Relaxed structures: Fm-3m CaF2(111) on R-3m RbHoO2(0001)

3 cells of CaF2(111) on 4 of RbHoO2(0001), with [11-2] along [1-210]; the film is strained by +3.7% and +3.7% in the plane and −3.4% along its normal. The learned potential PET-MAD placed the film on the substrate, for up to three pairs of terminations. DFT then relaxed up to 6 Å on each side of the interface, with the rest of the substrate held and the rest of the film rigid, and the same atoms of each slab alone.

The interface (18 Ca, 36 F, 12 Ho, 24 O and 12 Rb atoms), relaxed in r2SCAN+rVV10:
102
Lattice="-6.891 0 0 3.4455 -5.9678 0 0 0 53.76" pbc="T T F"
Rb -1.852 -3.061 7.46
Rb -3.575 -0.077 7.46
O -0.068 -4.015 9.299
O -1.791 -1.031 9.299
O -3.406 -3.952 9.408
O -5.129 -0.968 9.408
Ho 1.727 -4.968 10.4
Ho 0.004 -1.984 10.4
Ho -1.739 -4.98 10.545
Ho -3.462 -1.996 10.545
O 1.684 -3.003 11.621
O -0.039 -0.019 11.621
O 0.02 -5.952 11.673
O -1.703 -2.969 11.673
Rb -3.446 -3.979 13.723
Rb 0 -3.979 13.723
Rb -5.168 -0.995 13.723
Rb -1.723 -0.995 13.723
O -1.723 -4.973 15.822
O 1.723 -4.973 15.822
O -3.446 -1.989 15.822
O 0 -1.989 15.822
Ho -1.723 -2.984 16.96
Ho 1.723 -2.984 16.96
Ho -3.446 0 16.96
Ho 0 0 16.96
O -3.446 -3.979 18.098
O 0 -3.979 18.098
O -5.168 -0.995 18.098
O -1.723 -0.995 18.098
Rb -1.723 -4.973 20.197
Rb 1.723 -4.973 20.197
Rb -3.446 -1.989 20.197
Rb 0 -1.989 20.197
O -3.408 -5.954 22.33
O -5.132 -2.969 22.33
O -1.751 -3.007 22.272
O -3.475 -0.024 22.275
Ho 0.012 -3.98 23.366
Ho -1.711 -0.996 23.366
Ho -3.46 -3.994 23.512
Ho -5.183 -1.011 23.516
O 1.676 -5.008 24.503
O -0.05 -2.026 24.506
O -1.655 -4.94 24.621
O -3.376 -1.96 24.619
Rb 0.128 -5.915 26.395
Rb -1.605 -2.933 26.391
F 0.156 -5.889 29.575
F -3.267 -3.886 29.639
F 0.131 -1.924 29.641
Ca -2.153 -5.892 30.333
Ca 1.311 -3.892 30.332
Ca -2.14 -1.914 30.36
F 2.44 -5.882 31.071
F -0.983 -3.921 31.08
F -4.437 -1.899 31.071
F -2.15 -5.893 32.626
F 1.31 -3.896 32.625
F -2.14 -1.914 32.635
Ca 2.453 -5.887 33.36
Ca -0.991 -3.905 33.36
Ca -4.442 -1.911 33.36
F 0.154 -5.889 34.082
F -3.29 -3.903 34.086
F 0.156 -1.913 34.086
F 2.452 -5.89 35.665
F -0.993 -3.901 35.665
F -4.439 -1.912 35.665
Ca 0.155 -5.89 36.386
Ca -3.291 -3.901 36.386
Ca 0.155 -1.912 36.386
F -2.142 -5.89 37.106
F 1.304 -3.901 37.106
F -2.142 -1.912 37.106
F 0.155 -5.89 38.691
F -3.29 -3.901 38.691
F 0.155 -1.912 38.691
Ca -2.142 -5.89 39.412
Ca 1.304 -3.901 39.412
Ca -2.142 -1.912 39.412
F 2.452 -5.89 40.132
F -0.993 -3.901 40.132
F -4.439 -1.912 40.132
F -2.141 -5.891 41.719
F 1.305 -3.902 41.719
F -2.141 -1.912 41.719
Ca 2.449 -5.89 42.442
Ca -0.996 -3.901 42.442
Ca -4.442 -1.912 42.442
F 0.158 -5.89 43.17
F -3.287 -3.901 43.17
F 0.158 -1.912 43.17
F 2.457 -5.89 44.724
F -0.988 -3.901 44.724
F -4.434 -1.911 44.724
Ca 0.159 -5.892 45.46
Ca -3.287 -3.903 45.46
Ca 0.159 -1.913 45.46
F -2.135 -5.888 46.202
F 1.31 -3.898 46.202
F -2.135 -1.909 46.202

The strained slab of Fm-3m CaF2(111) alone (18 Ca and 36 F atoms), relaxed in r2SCAN+rVV10:
54
Lattice="-6.891 0 0 3.4455 -5.9678 0 0 0 30.24" pbc="T T F"
F 0.161 -5.896 6.845
F -3.285 -3.907 6.842
F 0.161 -1.919 6.846
Ca -2.137 -5.896 7.568
Ca 1.309 -3.907 7.567
Ca -2.137 -1.918 7.567
F 2.458 -5.898 8.298
F -0.987 -3.907 8.298
F -4.434 -1.916 8.298
F 1.308 -3.907 9.85
F -2.137 -5.896 9.851
F -2.137 -1.917 9.851
Ca 2.456 -5.896 10.582
Ca -0.989 -3.906 10.583
Ca -4.434 -1.918 10.582
F 0.16 -5.895 11.304
F -3.286 -3.906 11.305
F 0.159 -1.917 11.304
F 2.455 -5.894 12.888
F -0.99 -3.905 12.888
F -4.436 -1.915 12.888
Ca 0.158 -5.894 13.609
Ca -3.287 -3.905 13.609
Ca 0.158 -1.916 13.609
F -2.138 -5.894 14.329
F 1.307 -3.905 14.329
F -2.138 -1.916 14.329
F 0.158 -5.894 15.914
F -3.287 -3.905 15.914
F 0.158 -1.915 15.914
Ca -2.139 -5.894 16.634
Ca 1.307 -3.905 16.634
Ca -2.139 -1.916 16.634
F 2.456 -5.894 17.355
F -0.99 -3.905 17.355
F -4.435 -1.916 17.355
F -2.137 -5.895 18.942
F 1.308 -3.906 18.942
F -2.137 -1.916 18.942
Ca 2.453 -5.894 19.665
Ca -0.993 -3.905 19.665
Ca -4.438 -1.916 19.665
F 0.161 -5.894 20.393
F -3.284 -3.905 20.393
F 0.161 -1.916 20.393
F 2.461 -5.894 21.947
F -0.985 -3.905 21.947
F -4.43 -1.915 21.947
Ca 0.162 -5.896 22.683
Ca -3.283 -3.907 22.683
Ca 0.162 -1.917 22.683
F -2.132 -5.891 23.425
F 1.314 -3.902 23.425
F -2.132 -1.913 23.425
